Relaxed surfaces of Fe5GeB2 (I4/mcm)

Miller indices refer to the conventional cell with roughly a = 5.6 Å, c = 10.5 Å. A slab's termination, or an adsorbate's site, needn't be the most stable one. Unless it was free, the lattice is the bulk crystal's, which may come from another functional.

A (001) slab (8 B, 20 Fe and 4 Ge atoms, net moment 40.8 μB), relaxed in RPBE:
32
Lattice="5.6022 0 0 0 5.6022 0 0 0 24.8206" pbc="T T F"
Ge 0 0 7.016
Fe 3.78 0.991 8.393
Fe 0.991 1.822 8.393
Fe 4.611 3.78 8.393
Fe 1.822 4.611 8.393
Fe 0 0 9.729
B 2.14 0.658 9.709
B 4.945 2.14 9.709
Fe 2.801 2.801 9.743
B 0.658 3.462 9.709
B 3.462 4.945 9.709
Fe 3.727 0.924 11.169
Fe 0.924 1.875 11.169
Fe 4.678 3.727 11.169
Fe 1.875 4.678 11.169
Ge 0 0 12.412
Ge 2.801 2.801 12.409
Fe 1.877 0.926 13.652
Fe 4.676 1.877 13.652
Fe 0.926 3.725 13.652
Fe 3.725 4.676 13.652
Fe 0 0 15.078
B 3.459 0.661 15.112
B 0.661 2.144 15.112
Fe 2.801 2.801 15.092
B 4.941 3.459 15.112
B 2.144 4.941 15.112
Fe 1.81 0.979 16.428
Fe 4.623 1.81 16.428
Fe 0.979 3.792 16.428
Fe 3.792 4.623 16.428
Ge 2.801 2.801 17.805

A (001) slab with CO2H added as an adsorbate (16 B, 1 C, 40 Fe, 8 Ge, 1 H and 2 O atoms, net moment 80.4 μB), relaxed in RPBE with the first 34 atoms held:
68
Lattice="5.6022 5.6022 0 -5.6022 5.6022 0 0 0 24.8206" pbc="T T F"
Ge 0 0 5.766
Ge 0 5.602 5.766
Fe 0.991 1.822 7.143
Fe -0.991 3.78 7.143
Fe -3.78 4.611 7.143
Fe 1.822 4.611 7.143
Fe -1.822 6.593 7.143
Fe 3.78 6.593 7.143
Fe 0.991 7.424 7.143
Fe -0.991 9.382 7.143
Fe 0 0 8.479
B -0.658 2.14 8.459
Fe -2.801 2.801 8.493
Fe 2.801 2.801 8.493
B 0.658 3.462 8.459
B -2.14 4.945 8.459
B 3.462 4.945 8.459
Fe 0 5.602 8.479
B -3.462 6.26 8.459
B 2.14 6.26 8.459
B -0.658 7.742 8.459
B 0.658 9.064 8.459
Fe 0.924 1.875 9.919
Fe -0.924 3.727 9.919
Fe -3.727 4.678 9.919
Fe 1.875 4.678 9.919
Fe -1.875 6.526 9.919
Fe 3.727 6.526 9.919
Fe 0.924 7.477 9.919
Fe -0.924 9.329 9.919
Ge 0 0 11.162
Ge -2.801 2.801 11.159
Ge 2.801 2.801 11.159
Ge 0 5.602 11.162
Fe -0.919 1.885 12.411
Fe 0.935 3.733 12.437
Fe -1.869 4.66 12.43
Fe 3.726 4.675 12.392
Fe -3.718 6.524 12.399
Fe 1.883 6.532 12.392
Fe -0.92 7.49 12.382
Fe 0.937 9.326 12.399
Fe -5.595 5.6 13.809
Fe -0.019 5.622 13.782
B 3.457 6.261 13.845
B 0.67 7.747 13.847
Fe -2.798 8.401 13.842
B -0.658 9.068 13.837
B 0.665 2.162 13.887
Fe -2.787 2.803 13.869
B -0.643 3.458 13.905
B -3.45 4.937 13.876
B 2.147 4.933 13.851
B -2.149 6.259 13.873
Fe -0.977 1.774 15.195
Fe 0.978 3.888 15.228
Fe 3.81 4.63 15.162
Fe -3.809 6.59 15.166
Fe 1.794 6.55 15.155
Fe -0.973 7.438 15.153
Fe 0.97 9.385 15.173
Fe -1.799 4.641 15.253
Ge 2.778 2.796 16.507
Ge 2.739 8.337 16.549
C 0.359 4.674 16.916
O -0.845 5.052 17.072
O 1.156 4.86 18.014
H 0.586 5.264 18.706

A (001) slab with CO2H added as an adsorbate (16 B, 1 C, 40 Fe, 8 Ge, 1 H and 2 O atoms, net moment 81.3 μB), relaxed in RPBE with the first 34 atoms held:
68
Lattice="5.6022 5.6022 0 -5.6022 5.6022 0 0 0 24.8206" pbc="T T F"
Ge 0 0 5.766
Ge 0 5.602 5.766
Fe 0.991 1.822 7.143
Fe -0.991 3.78 7.143
Fe -3.78 4.611 7.143
Fe 1.822 4.611 7.143
Fe -1.822 6.593 7.143
Fe 3.78 6.593 7.143
Fe 0.991 7.424 7.143
Fe -0.991 9.382 7.143
Fe 0 0 8.479
B -0.658 2.14 8.459
Fe -2.801 2.801 8.493
Fe 2.801 2.801 8.493
B 0.658 3.462 8.459
B -2.14 4.945 8.459
B 3.462 4.945 8.459
Fe 0 5.602 8.479
B -3.462 6.26 8.459
B 2.14 6.26 8.459
B -0.658 7.742 8.459
B 0.658 9.064 8.459
Fe 0.924 1.875 9.919
Fe -0.924 3.727 9.919
Fe -3.727 4.678 9.919
Fe 1.875 4.678 9.919
Fe -1.875 6.526 9.919
Fe 3.727 6.526 9.919
Fe 0.924 7.477 9.919
Fe -0.924 9.329 9.919
Ge 0 0 11.162
Ge -2.801 2.801 11.159
Ge 2.801 2.801 11.159
Ge 0 5.602 11.162
Fe -0.927 1.887 12.412
Fe 0.947 3.724 12.428
Fe -1.889 4.663 12.423
Fe 3.728 4.672 12.404
Fe -3.726 6.53 12.402
Fe 1.888 6.546 12.422
Fe -0.94 7.485 12.422
Fe 0.937 9.326 12.41
Fe -0.011 5.605 13.707
Fe 5.6 5.603 13.803
B 0.655 2.169 13.872
Fe -2.797 2.8 13.872
B -0.656 3.465 13.895
B -3.452 4.941 13.89
B 2.164 4.942 13.856
B -2.168 6.27 13.863
B 3.457 6.261 13.862
B 0.67 7.74 13.869
Fe -2.793 8.398 13.874
B -0.653 9.05 13.855
Fe -0.984 1.79 15.194
Fe 0.973 3.925 15.238
Fe 3.828 4.616 15.189
Fe -1.775 4.655 15.246
Fe 1.734 6.508 15.225
Fe -3.847 6.605 15.173
Fe 0.971 9.395 15.185
Fe -0.938 7.37 15.253
Ge 2.778 2.788 16.542
Ge 2.773 8.378 16.542
C 0.505 5.531 16.582
O -0.788 5.849 16.653
H 1.938 5.125 17.763
O 1.005 5.405 17.853

A (001) slab with CO2H added as an adsorbate (16 B, 1 C, 40 Fe, 8 Ge, 1 H and 2 O atoms, net moment 81.5 μB), relaxed in RPBE with the first 34 atoms held:
68
Lattice="5.6022 5.6022 0 -5.6022 5.6022 0 0 0 24.8206" pbc="T T F"
Ge 0 0 5.766
Ge 0 5.602 5.766
Fe 0.991 1.822 7.143
Fe -0.991 3.78 7.143
Fe -3.78 4.611 7.143
Fe 1.822 4.611 7.143
Fe -1.822 6.593 7.143
Fe 3.78 6.593 7.143
Fe 0.991 7.424 7.143
Fe -0.991 9.382 7.143
Fe 0 0 8.479
B -0.658 2.14 8.459
Fe -2.801 2.801 8.493
Fe 2.801 2.801 8.493
B 0.658 3.462 8.459
B -2.14 4.945 8.459
B 3.462 4.945 8.459
Fe 0 5.602 8.479
B -3.462 6.26 8.459
B 2.14 6.26 8.459
B -0.658 7.742 8.459
B 0.658 9.064 8.459
Fe 0.924 1.875 9.919
Fe -0.924 3.727 9.919
Fe -3.727 4.678 9.919
Fe 1.875 4.678 9.919
Fe -1.875 6.526 9.919
Fe 3.727 6.526 9.919
Fe 0.924 7.477 9.919
Fe -0.924 9.329 9.919
Ge 0 0 11.162
Ge -2.801 2.801 11.159
Ge 2.801 2.801 11.159
Ge 0 5.602 11.162
Fe -0.92 1.889 12.408
Fe 0.927 3.726 12.434
Fe -1.87 4.665 12.427
Fe 3.725 4.675 12.393
Fe -3.718 6.53 12.402
Fe 1.885 6.524 12.389
Fe -0.931 7.479 12.385
Fe 0.94 9.331 12.397
Fe -5.587 5.603 13.809
Fe -0.006 5.591 13.801
B 3.46 6.259 13.845
B 0.675 7.744 13.824
B -0.658 9.061 13.827
B 0.655 2.164 13.891
Fe -2.793 2.808 13.86
Fe 2.793 2.81 13.856
B -0.664 3.464 13.918
B -3.451 4.941 13.88
B 2.151 4.928 13.858
B -2.146 6.264 13.867
Fe 1.802 6.561 15.136
Fe -0.948 7.422 15.129
Fe -0.991 1.773 15.182
Fe 3.824 4.63 15.162
Fe -3.808 6.599 15.175
Fe 0.965 9.38 15.172
Fe 0.967 3.837 15.29
Fe -1.821 4.656 15.268
Ge 2.744 8.322 16.543
Ge -2.704 8.373 16.53
O 0.744 4.523 17.248
O -1.404 5.261 17.2
C -0.284 5.057 17.763
H -0.194 5.392 18.814
